Relaxed crystal structures

Mn2Rh4AlSn (P4/mmm), relaxed in r2SCAN:
{"group": "P4/mmm", "cell": {"a": 4.33, "c": 6.15}, "sites": [["Al", "1a", 0, 0, 0], ["Mn", "1c", 0.5, 0.5, 0], ["Mn", "1b", 0, 0, 0.5], ["Sn", "1d", 0.5, 0.5, 0.5], ["Rh", "4i", 0, 0.5, 0.2404]]}

Mn2Rh4AlSb (P4/mmm), relaxed in r2SCAN:
{"group": "P4/mmm", "cell": {"a": 4.327, "c": 6.189}, "sites": [["Al", "1a", 0, 0, 0], ["Mn", "1c", 0.5, 0.5, 0], ["Mn", "1b", 0, 0, 0.5], ["Sb", "1d", 0.5, 0.5, 0.5], ["Rh", "4i", 0, 0.5, 0.2426]]}

Mn6GaAlC2 (P4/mmm), relaxed in r2SCAN:
{"group": "P4/mmm", "cell": {"a": 3.965, "c": 7.933}, "sites": [["Al", "1a", 0, 0, 0], ["Ga", "1b", 0, 0, 0.5], ["Mn", "1c", 0.5, 0.5, 0], ["Mn", "1d", 0.5, 0.5, 0.5], ["Mn", "4i", 0, 0.5, 0.2495], ["C", "2h", 0.5, 0.5, 0.2496]]}

Mn2Rh4AlGe (P4/mmm), relaxed in r2SCAN:
{"group": "P4/mmm", "cell": {"a": 4.256, "c": 6.02}, "sites": [["Al", "1a", 0, 0, 0], ["Mn", "1c", 0.5, 0.5, 0], ["Mn", "1b", 0, 0, 0.5], ["Ge", "1d", 0.5, 0.5, 0.5], ["Rh", "4i", 0, 0.5, 0.2512]]}

Mn2Ir4AlGe (P4/mmm), relaxed in r2SCAN:
{"group": "P4/mmm", "cell": {"a": 4.278, "c": 6.049}, "sites": [["Al", "1a", 0, 0, 0], ["Mn", "1c", 0.5, 0.5, 0], ["Mn", "1b", 0, 0, 0.5], ["Ge", "1d", 0.5, 0.5, 0.5], ["Ir", "4i", 0, 0.5, 0.2502]]}

Mn2Rh4AlSi (P4/mmm), relaxed in r2SCAN:
{"group": "P4/mmm", "cell": {"a": 4.22, "c": 5.982}, "sites": [["Al", "1a", 0, 0, 0], ["Mn", "1c", 0.5, 0.5, 0], ["Mn", "1b", 0, 0, 0.5], ["Si", "1d", 0.5, 0.5, 0.5], ["Rh", "4i", 0, 0.5, 0.2559]]}

Mn2Ir4AlSb (P4/mmm), relaxed in r2SCAN:
{"group": "P4/mmm", "cell": {"a": 4.098, "c": 6.962}, "sites": [["Al", "1a", 0, 0, 0], ["Mn", "1c", 0.5, 0.5, 0], ["Mn", "1b", 0, 0, 0.5], ["Sb", "1d", 0.5, 0.5, 0.5], ["Ir", "4i", 0, 0.5, 0.2348]]}

Mn3Rh4Al (P4/mmm), relaxed in r2SCAN:
{"group": "P4/mmm", "cell": {"a": 4.261, "c": 6.073}, "sites": [["Al", "1a", 0, 0, 0], ["Mn", "1c", 0.5, 0.5, 0], ["Mn", "1b", 0, 0, 0.5], ["Mn", "1d", 0.5, 0.5, 0.5], ["Rh", "4i", 0, 0.5, 0.2442]]}

Mn2Rh4AlSi (P4/mmm), relaxed in PBE:
{"group": "P4/mmm", "cell": {"a": 4.245, "c": 6.016}, "sites": [["Al", "1a", 0, 0, 0], ["Mn", "1c", 0.5, 0.5, 0], ["Mn", "1b", 0, 0, 0.5], ["Si", "1d", 0.5, 0.5, 0.5], ["Rh", "4i", 0, 0.5, 0.2561]]}

Mn2Rh4AlSi (I41/amd), relaxed in r2SCAN:
{"group": "I4_1/amd", "origin": 2, "cell": {"a": 5.978, "c": 11.933}, "sites": [["Mn", "8e", 0, 0.25, 0.121], ["Rh", "16f", 0.2584, 0, 0], ["Al", "4a", 0, 0.75, 0.125], ["Si", "4b", 0, 0.25, 0.375]]}

Mn2Rh4AlSi (R-3m), relaxed in r2SCAN:
{"group": "R-3m", "cell": {"a": 4.227, "c": 20.663}, "sites": [["Al", "3a", 0, 0, 0], ["Si", "3b", 0, 0, 0.5], ["Mn", "6c", 0, 0, 0.2514], ["Rh", "6c", 0, 0, 0.1271], ["Rh", "6c", 0, 0, 0.3776]]}
